Relaxed surfaces of Ga3STe2 (C2/m)

Miller indices refer to the conventional cell with roughly a = 17.1 Å, b = 4.0 Å, c = 10.2 Å, beta = 104.4°. A slab's termination, or an adsorbate's site, needn't be the most stable one. Unless it was free, the lattice is the bulk crystal's, which may come from another functional.

A (20-1) slab (12 Ga, 4 S and 8 Te atoms), relaxed in r2SCAN+rVV10:
24
Lattice="3.9432 0 0 1.9716 11.1653 0 0 0 27.4763" pbc="T T F"
Te 3.943 5.379 7.159
Te 1.972 1.639 7.802
Ga 1.972 4.204 8.45
S 1.972 8.493 8.58
Ga 3.943 7.198 9.075
Ga 3.943 1.129 9.512
Ga 1.972 10.03 10.341
Ga 1.972 3.954 10.857
S 3.943 2.636 11.309
Ga 3.943 6.943 11.486
Te 3.943 9.539 12.053
Te 1.972 5.765 12.783
Te 1.972 1.496 14.693
Te 1.972 8.888 15.423
Ga 3.943 0.318 15.99
S 3.943 4.625 16.168
Ga 1.972 3.307 16.62
Ga 3.943 8.396 17.136
Ga 3.943 6.132 17.965
Ga 3.943 0.063 18.401
S 3.943 9.934 18.896
Ga 1.972 3.057 19.026
Te 1.972 5.623 19.674
Te 3.943 1.882 20.317
